Relaxed crystal structures

CdIn6SnP8 (F-43m), relaxed in r2SCAN+rVV10:
{"group": "F-43m", "cell": {"a": 11.771}, "sites": [["Cd", "4a", 0, 0, 0], ["Sn", "4b", 0.5, 0.5, 0.5], ["In", "24g", 0.0081, 0.25, 0.25], ["P", "16e", 0.1232, 0.1232, 0.1232], ["P", "16e", 0.6254, 0.6254, 0.6254]]}

InP (P63mc), relaxed in r2SCAN+rVV10:
{"group": "P6_3mc", "cell": {"a": 4.155, "c": 6.819}, "sites": [["In", "2b", "1/3", "2/3", 0], ["P", "2b", "1/3", "2/3", 0.3744]]}

InP (P42/mnm), relaxed in PBEsol:
{"group": "P4_2/mnm", "cell": {"a": 7.174, "c": 4.162}, "sites": [["In", "4g", 0.1782, 0.8218, 0], ["P", "4f", 0.1807, 0.1807, 0]]}

InP (Pa-3), relaxed in PBEsol:
{"group": "Pa-3", "cell": {"a": 7.169}, "sites": [["In", "8c", 0.1578, 0.1578, 0.1578], ["P", "8c", 0.3613, 0.3613, 0.3613]]}

TlIn3P4 (P-43m), relaxed in r2SCAN+rVV10:
{"group": "P-43m", "cell": {"a": 5.914}, "sites": [["Tl", "1a", 0, 0, 0], ["In", "3c", 0, 0.5, 0.5], ["P", "4e", 0.2534, 0.2534, 0.2534]]}

CdIn2SnP4 (I-42m), relaxed in r2SCAN+rVV10:
{"group": "I-42m", "cell": {"a": 5.897, "c": 11.659}, "sites": [["Cd", "2a", 0, 0, 0], ["Sn", "2b", 0, 0, 0.5], ["In", "4d", 0, 0.5, 0.25], ["P", "8i", 0.2534, 0.2534, 0.1242]]}

CdIn2GeP4 (I-42m), relaxed in r2SCAN+rVV10:
{"group": "I-42m", "cell": {"a": 5.814, "c": 11.274}, "sites": [["Cd", "2a", 0, 0, 0], ["Ge", "2b", 0, 0, 0.5], ["In", "4d", 0, 0.5, 0.25], ["P", "8i", 0.2673, 0.2673, 0.1184]]}

HgIn2SnP4 (I-42m), relaxed in r2SCAN+rVV10:
{"group": "I-42m", "cell": {"a": 5.89, "c": 11.664}, "sites": [["Hg", "2a", 0, 0, 0], ["Sn", "2b", 0, 0, 0.5], ["In", "4d", 0, 0.5, 0.25], ["P", "8i", 0.253, 0.253, 0.1241]]}

HgIn2SnP4 (I-4), relaxed in PBEsol:
{"group": "I-4", "cell": {"a": 5.862, "c": 11.739}, "sites": [["In", "2a", 0, 0, 0], ["Sn", "2b", 0, 0, 0.5], ["In", "2c", 0, 0.5, 0.25], ["Hg", "2d", 0, 0.5, 0.75], ["P", "8g", 0.2529, 0.2515, 0.1257]]}

HgIn2SnP4 (P-42m), relaxed in PBEsol:
{"group": "P-42m", "cell": {"a": 5.877, "c": 5.838}, "sites": [["Hg", "1a", 0, 0, 0], ["Sn", "1d", 0.5, 0.5, 0], ["In", "2f", 0.5, 0, 0.5], ["P", "4n", 0.2488, 0.2488, 0.2473]]}

HgIn2GeP4 (P-42m), relaxed in PBEsol:
{"group": "P-42m", "cell": {"a": 5.778, "c": 5.695}, "sites": [["Hg", "1a", 0, 0, 0], ["Ge", "1d", 0.5, 0.5, 0], ["In", "2f", 0.5, 0, 0.5], ["P", "4n", 0.2605, 0.2605, 0.235]]}

HgIn2SnP4 (P-42m), relaxed in r2SCAN+rVV10:
{"group": "P-42m", "cell": {"a": 5.885, "c": 5.837}, "sites": [["Hg", "1a", 0, 0, 0], ["Sn", "1d", 0.5, 0.5, 0], ["In", "2f", 0.5, 0, 0.5], ["P", "4n", 0.2502, 0.2502, 0.2476]]}
